Relaxed structures from a DFT study of Ti on Zr's site in free-standing monolayer 1T-ZrS2

They can include metastable forms and reference structures, such as a clean host or a free molecule. Learned potentials proposed many of the starting structures, and made any amorphous part.

A slab (S72TiZr35, charge +2), relaxed in rev-vdW-DF2:
108
Lattice="21.9866 0 0 -10.9933 19.041 0 0 0 19" pbc="T T F"
S 3.707 4.229 7.862
S -0.134 4.28 7.913
S 1.859 7.426 7.938
S 1.749 0.828 7.983
S 5.527 1.043 7.963
S 9.189 1.058 8.048
S 7.326 4.213 8.042
S 18.182 4.282 8.035
S -1.903 7.433 7.977
S 5.502 7.389 8.023
S -3.698 10.58 8.003
S 0.014 10.601 7.966
S 3.701 10.596 8.013
S -5.507 13.719 8.014
S -1.812 13.762 7.988
S 1.875 13.777 8.022
S -7.328 16.827 7.994
S -3.638 16.918 7.997
S 0.044 16.941 8.039
S 12.881 1.069 8.107
S 10.998 4.225 8.101
S 9.161 7.389 8.086
S 12.807 7.39 8.118
S 16.419 7.417 8.055
S 7.347 10.573 8.075
S 10.987 10.553 8.107
S 14.624 10.555 8.059
S 12.811 13.688 8.052
S 5.551 13.786 8.079
S 9.18 13.764 8.134
S 11.006 16.842 8.08
S 3.735 16.961 8.099
S 14.652 4.224 8.15
S 16.652 1.031 8.26
S 7.414 17.054 8.252
S 20.549 1.147 8.63
Zr 1.868 3.173 9.092
Zr 0.021 6.411 9.323
Zr -7.273 19.009 9.331
Zr 3.655 6.348 9.44
Zr 1.839 9.545 9.418
Zr -1.816 9.564 9.405
Zr -3.636 12.703 9.434
Zr 0.023 12.712 9.439
Zr -5.449 15.848 9.435
Zr 5.5 3.144 9.465
Zr 9.155 3.162 9.521
Zr -2.033 3.52 9.487
Zr 7.311 6.325 9.502
Zr -3.752 6.498 9.493
Zr 5.498 9.508 9.492
Zr -5.518 9.558 9.502
Zr -7.299 12.641 9.505
Zr 3.677 12.693 9.485
Zr 7.34 12.658 9.546
Zr -9.068 15.705 9.509
Zr -1.8 15.86 9.455
Zr 1.859 15.871 9.503
Zr 5.52 15.85 9.538
Ti -10.732 18.589 9.504
Zr -3.639 19.013 9.463
Zr 0.01 19.033 9.513
Zr 14.661 0.008 9.56
Zr 12.8 3.179 9.583
Zr 10.966 6.336 9.565
Zr 14.612 6.353 9.596
Zr 9.15 9.489 9.553
Zr 12.803 9.5 9.573
Zr 10.986 12.643 9.575
Zr 16.423 3.186 9.664
Zr 9.159 15.803 9.682
Zr 7.311 19.008 9.906
S -0.276 1.825 10.369
S 1.771 5.137 10.734
S 3.507 2.11 10.752
S 0.007 8.458 10.845
S 7.271 2.087 10.927
S 5.428 5.246 10.904
S -1.807 5.429 10.948
S 3.624 8.418 10.894
S -3.638 8.524 10.941
S -1.81 11.641 10.886
S 1.834 11.626 10.902
S -5.459 11.651 10.949
S -3.638 14.801 10.902
S 0.014 14.8 10.92
S -9.096 17.932 10.933
S -5.516 17.974 10.877
S -1.836 17.965 10.933
S 10.961 2.093 10.99
S 9.117 5.264 10.983
S 12.8 5.287 11.036
S 16.505 5.362 11.014
S 7.291 8.431 10.967
S 10.974 8.448 11.019
S 14.675 8.489 11.001
S 5.481 11.611 10.958
S 9.152 11.608 11.013
S 12.859 11.626 10.996
S -7.265 14.788 10.961
S 3.681 14.803 10.963
S 7.323 14.776 11.045
S 11.075 14.759 11.019
S 9.399 17.942 11.023
S 1.845 17.971 10.98
S 14.629 2.105 11.058
S 18.35 2.26 11.073
S 5.477 17.947 11.138

A slab (S72TiZr35, charge +1, net moment 1 μB), relaxed in r2SCAN+rVV10:
108
Lattice="22.0701 0 0 -11.035 19.1132 0 0 0 19" pbc="T T F"
S 1.813 0.882 7.944
S -0.133 4.317 7.934
S 3.712 4.252 7.871
S 5.541 1.031 7.99
S 7.35 4.227 8.035
S 18.263 4.303 8.042
S 5.514 7.42 8.032
S -1.901 7.469 8.011
S 1.861 7.463 7.972
S -3.699 10.625 8.034
S 0.016 10.645 8.01
S 3.706 10.642 8.042
S -5.513 13.774 8.047
S -1.814 13.814 8.035
S -7.339 16.888 8.013
S 11.051 16.871 8.047
S -3.653 16.968 8.031
S 9.225 1.05 8.061
S 12.927 1.062 8.115
S 11.038 4.236 8.089
S 14.709 4.24 8.14
S 9.191 7.416 8.073
S 12.859 7.417 8.105
S 16.494 7.448 8.063
S 7.365 10.615 8.075
S 11.032 10.593 8.092
S 14.692 10.597 8.065
S 12.879 13.745 8.06
S 1.88 13.829 8.066
S 5.561 13.843 8.1
S 9.212 13.803 8.127
S 0.041 16.994 8.073
S 3.746 17.014 8.127
S 16.709 1.031 8.267
S 7.426 17.126 8.255
S 20.635 1.165 8.627
Zr 1.875 3.166 9.084
Zr 5.508 3.127 9.436
Zr 0.031 6.429 9.356
Zr -1.819 9.598 9.433
Zr 1.851 9.582 9.448
Ti -10.742 18.684 9.445
Zr -7.395 19.052 9.377
Zr 9.182 3.164 9.494
Zr -2.038 3.528 9.488
Zr 7.332 6.342 9.484
Zr 3.672 6.368 9.451
Zr 11.004 6.361 9.534
Zr -3.764 6.523 9.499
Zr 9.182 9.531 9.52
Zr 12.852 9.541 9.547
Zr -5.541 9.6 9.503
Zr 5.528 9.553 9.49
Zr -7.333 12.704 9.506
Zr 3.699 12.745 9.512
Zr 7.384 12.735 9.539
Zr 11.028 12.705 9.544
Zr -3.653 12.755 9.464
Zr 0.022 12.766 9.475
Zr -9.11 15.798 9.51
Zr -5.478 15.917 9.477
Zr -1.813 15.932 9.494
Zr 1.872 15.937 9.53
Zr -3.705 19.088 9.466
Zr -0.011 19.102 9.522
Zr 14.718 0.005 9.555
Zr 12.846 3.185 9.556
Zr 16.487 3.187 9.638
Zr 14.669 6.375 9.573
Zr 5.564 15.911 9.564
Zr 9.242 15.918 9.646
Zr 7.365 19.074 9.914
S -0.292 1.815 10.339
S 3.518 2.138 10.748
S 1.786 5.163 10.733
S 7.298 2.107 10.908
S 5.461 5.261 10.879
S 9.156 5.284 10.944
S -1.821 5.442 10.946
S 0.009 8.495 10.862
S 3.651 8.45 10.892
S 7.331 8.462 10.938
S -3.661 8.551 10.94
S -5.488 11.685 10.946
S -1.817 11.684 10.904
S 1.849 11.671 10.918
S 5.515 11.651 10.948
S -3.652 14.853 10.924
S 0.018 14.86 10.939
S -5.521 18.035 10.889
S -1.84 18.044 10.935
S 11.003 2.114 10.966
S 14.682 2.123 11.03
S 12.846 5.307 10.995
S 16.557 5.377 10.988
S 11.015 8.477 10.976
S 14.72 8.514 10.973
S 9.198 11.647 10.98
S 12.899 11.661 10.967
S -7.305 14.83 10.958
S 7.369 14.83 11.017
S 11.113 14.806 10.995
S 3.702 14.861 10.973
S -9.115 17.981 10.957
S 9.402 17.993 11.018
S 1.857 18.051 10.978
S 18.409 2.274 11.056
S 5.506 18.026 11.129

A slab (S72TiZr35, charge +1, net moment 1 μB), relaxed in rev-vdW-DF2:
108
Lattice="21.9866 0 0 -10.9933 19.041 0 0 0 19" pbc="T T F"
S 5.479 1.039 8.044
S 9.161 1.043 8.047
S 12.839 1.043 8.048
S 16.52 1.039 8.045
S 0.006 4.21 8.048
S 3.651 4.206 8.044
S 7.329 4.218 8.042
S 11 4.219 8.044
S 14.67 4.218 8.043
S 18.349 4.205 8.045
S 5.495 7.392 8.048
S 9.165 7.397 8.044
S 12.834 7.396 8.044
S 16.504 7.392 8.048
S 7.334 10.577 8.048
S 11 10.576 8.043
S 14.666 10.577 8.048
S 9.171 13.767 8.045
S 12.828 13.767 8.045
S -7.333 16.922 8.048
S 7.345 16.922 8.048
S 1.749 0.995 8.08
S 20.252 0.996 8.081
S -1.82 7.388 8.054
S 1.833 7.388 8.054
S -3.657 10.569 8.053
S 0.006 10.567 8.054
S 3.669 10.57 8.052
S -1.827 13.743 8.054
S 1.84 13.743 8.054
S -5.494 13.751 8.054
S 5.507 13.75 8.054
S -3.667 16.914 8.054
S 0.006 16.914 8.052
S 3.68 16.914 8.054
S 11 17.019 8.08
Zr -1.808 3.133 9.5
Zr 1.822 3.132 9.494
Zr 5.492 3.156 9.489
Zr 9.164 3.162 9.494
Zr 12.835 3.162 9.496
Zr 16.508 3.158 9.488
Zr -3.652 6.328 9.499
Zr 0.007 6.323 9.513
Zr 3.664 6.327 9.501
Zr 7.331 6.335 9.495
Zr 10.999 6.338 9.494
Zr 14.668 6.335 9.496
Zr -5.491 9.512 9.502
Zr -1.826 9.507 9.506
Zr 1.838 9.507 9.506
Zr 5.503 9.511 9.5
Zr 9.168 9.515 9.495
Zr 12.832 9.516 9.493
Zr -7.33 12.697 9.5
Zr -3.662 12.687 9.505
Zr 0.006 12.685 9.507
Zr 3.675 12.686 9.506
Zr 7.342 12.695 9.501
Zr 11 12.698 9.489
Zr -9.175 15.892 9.498
Zr -5.503 15.865 9.514
Zr -1.829 15.86 9.506
Zr 1.843 15.86 9.505
Zr 5.516 15.864 9.513
Zr 9.187 15.89 9.497
Ti -10.991 19.035 9.498
Zr -7.361 19.032 9.499
Zr -3.671 19.03 9.499
Zr 0.006 19.031 9.499
Zr 3.682 19.031 9.5
Zr 7.371 19.032 9.499
S 0.008 2 10.915
S 7.326 2.107 10.946
S 10.999 2.108 10.948
S 14.673 2.107 10.947
S 5.5 5.271 10.946
S 9.166 5.278 10.946
S 12.833 5.279 10.947
S 16.5 5.271 10.947
S 7.337 8.452 10.948
S 11 8.455 10.946
S 14.662 8.452 10.948
S 9.173 11.634 10.947
S 12.827 11.634 10.947
S -9.246 18.026 10.915
S 9.259 18.026 10.915
S 3.659 2.1 10.951
S 18.339 2.1 10.952
S -1.822 5.253 10.955
S 1.835 5.253 10.955
S -3.659 8.444 10.953
S 0.007 8.446 10.958
S 3.672 8.445 10.953
S -5.498 11.63 10.953
S -1.828 11.625 10.957
S 1.841 11.625 10.957
S 5.511 11.63 10.953
S -7.344 14.816 10.955
S -3.664 14.804 10.958
S 0.007 14.803 10.957
S 3.677 14.804 10.958
S 7.356 14.817 10.955
S 10.999 14.813 10.952
S -5.514 17.983 10.955
S -1.832 17.979 10.952
S 1.845 17.979 10.952
S 5.528 17.983 10.955

A slab (S72TiZr35), relaxed in rev-vdW-DF2:
108
Lattice="21.9866 0 0 -10.9933 19.041 0 0 0 19" pbc="T T F"
S 9.15 1.047 8.048
S 12.83 1.047 8.04
S 16.515 1.046 8.036
S 7.317 4.225 8.037
S 10.991 4.226 8.027
S 14.665 4.227 8.025
S 18.348 4.216 8.04
S 5.482 7.403 8.048
S 9.155 7.407 8.027
S 12.829 7.409 8.025
S 16.503 7.406 8.041
S 7.323 10.588 8.042
S 10.993 10.589 8.031
S 14.664 10.592 8.045
S 9.165 13.78 8.044
S 12.824 13.781 8.049
S 7.341 16.928 8.049
S 1.742 1.005 8.091
S 5.471 1.047 8.054
S 20.248 1.006 8.085
S 0.003 4.222 8.057
S 3.643 4.216 8.053
S -1.822 7.402 8.064
S 1.825 7.401 8.067
S -3.657 10.583 8.064
S 0 10.579 8.073
S 3.657 10.58 8.063
S -5.496 13.761 8.068
S -1.833 13.752 8.074
S 1.83 13.751 8.07
S 5.495 13.759 8.057
S -7.338 16.931 8.062
S -3.673 16.922 8.069
S -0.002 16.918 8.063
S 3.67 16.921 8.056
S 10.993 17.032 8.09
Zr 3.626 0.002 9.51
Zr 7.315 0 9.511
Zr 10.993 0 9.5
Zr 14.672 0.001 9.494
Zr 18.36 0.003 9.493
Zr -1.811 3.137 9.503
Zr 1.81 3.14 9.509
Zr 5.483 3.166 9.493
Zr 9.156 3.172 9.484
Zr 12.829 3.171 9.477
Zr 16.501 3.17 9.472
Zr -3.656 6.334 9.497
Zr 0.001 6.333 9.525
Zr 3.658 6.335 9.509
Zr 7.325 6.344 9.483
Zr 10.994 6.347 9.471
Zr 14.662 6.346 9.476
Zr -5.496 9.52 9.5
Zr -1.833 9.516 9.522
Zr 1.832 9.517 9.522
Zr 5.496 9.52 9.501
Zr 9.161 9.524 9.48
Zr 12.826 9.526 9.48
Zr -7.335 12.706 9.507
Zr -3.669 12.697 9.524
Zr 0 12.694 9.528
Zr 3.668 12.697 9.518
Zr 7.336 12.705 9.496
Zr 10.991 12.706 9.483
Zr -5.509 15.876 9.526
Zr -1.837 15.869 9.523
Zr 1.836 15.87 9.517
Zr 5.508 15.876 9.51
Zr 9.175 15.901 9.508
Zr 12.805 15.896 9.508
Ti -10.99 19.032 9.505
S -0.001 2.012 10.922
S 7.325 2.121 10.947
S 10.996 2.123 10.938
S 14.665 2.121 10.932
S 18.327 2.11 10.944
S 5.499 5.284 10.947
S 9.163 5.291 10.931
S 12.825 5.29 10.925
S 16.488 5.279 10.934
S 7.336 8.461 10.939
S 10.993 8.461 10.928
S 14.652 8.458 10.936
S 9.166 11.639 10.938
S 12.817 11.638 10.941
S -9.256 18.037 10.925
S 9.249 18.037 10.918
S 3.656 2.111 10.959
S -1.832 5.263 10.958
S 1.829 5.264 10.966
S -3.671 8.45 10.957
S 0 8.454 10.974
S 3.671 8.454 10.961
S -5.509 11.636 10.96
S -1.836 11.634 10.975
S 1.838 11.635 10.974
S 5.509 11.639 10.955
S -7.351 14.825 10.965
S -3.672 14.814 10.975
S 0.002 14.815 10.974
S 3.675 14.816 10.965
S 7.348 14.825 10.956
S 10.992 14.817 10.953
S -5.521 17.994 10.967
S -1.836 17.993 10.962
S 1.841 17.994 10.954
S 5.521 17.995 10.95

A slab (S72TiZr35, charge -1, net moment 1 μB), relaxed in rev-vdW-DF2:
108
Lattice="21.9866 0 0 -10.9933 19.041 0 0 0 19" pbc="T T F"
S 5.475 1.045 8.04
S 9.155 1.05 8.044
S 16.511 1.045 8.039
S 12.832 1.05 8.044
S 0 4.224 8.035
S 3.643 4.219 8.039
S 7.322 4.227 8.031
S 10.994 4.228 8.035
S 14.665 4.227 8.031
S 18.343 4.22 8.039
S 5.487 7.404 8.043
S 9.158 7.407 8.035
S 12.829 7.406 8.035
S 16.5 7.404 8.044
S 7.326 10.588 8.044
S 10.993 10.587 8.031
S 14.662 10.588 8.045
S 9.161 13.776 8.04
S 12.826 13.777 8.041
S -7.336 16.929 8.038
S 7.335 16.928 8.035
S 1.747 1.009 8.072
S 20.239 1.009 8.069
S -1.824 7.4 8.058
S 1.824 7.399 8.057
S -3.66 10.581 8.055
S -0.001 10.578 8.063
S 3.66 10.581 8.053
S -5.498 13.762 8.06
S -1.833 13.752 8.064
S 1.832 13.752 8.063
S 5.498 13.762 8.058
S -3.674 16.921 8.06
S 0 16.92 8.055
S 3.673 16.921 8.058
S 10.993 17.023 8.072
Ti -0.001 0.001 9.498
Zr 3.61 -0.001 9.499
Zr 7.308 0 9.5
Zr 10.993 0 9.5
Zr 14.678 0 9.499
Zr 18.375 0 9.496
Zr -1.805 3.125 9.496
Zr 1.806 3.128 9.497
Zr 5.473 3.16 9.477
Zr 9.154 3.17 9.486
Zr 12.833 3.17 9.486
Zr 16.513 3.161 9.476
Zr -3.653 6.328 9.499
Zr 0 6.319 9.52
Zr 3.655 6.33 9.498
Zr 7.322 6.342 9.485
Zr 10.994 6.347 9.48
Zr 14.665 6.343 9.485
Zr -5.497 9.52 9.5
Zr -1.833 9.512 9.515
Zr 1.832 9.512 9.512
Zr 5.497 9.52 9.499
Zr 9.162 9.529 9.486
Zr 12.826 9.53 9.485
Zr -7.34 12.713 9.5
Zr -3.672 12.698 9.515
Zr 0 12.694 9.52
Zr 3.671 12.698 9.513
Zr 7.339 12.711 9.5
Zr 10.993 12.722 9.478
Zr -9.189 15.916 9.499
Zr -5.521 15.881 9.523
Zr -1.84 15.872 9.514
Zr 1.839 15.871 9.514
Zr 5.52 15.881 9.52
Zr 9.187 15.913 9.497
S 0 2.018 10.922
S 7.319 2.12 10.94
S 10.993 2.121 10.946
S 14.668 2.12 10.94
S 5.495 5.279 10.939
S 9.16 5.289 10.936
S 12.826 5.289 10.937
S 16.492 5.278 10.94
S 7.333 8.46 10.945
S 10.994 8.463 10.936
S 14.653 8.46 10.945
S 9.17 11.642 10.94
S 12.817 11.642 10.941
S -9.246 18.032 10.925
S 9.246 18.032 10.922
S 3.657 2.112 10.96
S 18.331 2.111 10.959
S -1.832 5.263 10.957
S 1.833 5.264 10.956
S -3.668 8.453 10.955
S 0 8.453 10.968
S 3.668 8.453 10.954
S -5.507 11.638 10.956
S -1.835 11.634 10.966
S 1.836 11.634 10.964
S 5.507 11.638 10.955
S -7.351 14.822 10.959
S -3.672 14.814 10.969
S 0 14.813 10.965
S 3.672 14.814 10.968
S 7.351 14.822 10.957
S 10.993 14.818 10.96
S -5.519 17.997 10.958
S -1.839 17.991 10.955
S 1.839 17.991 10.955
S 5.52 17.996 10.957
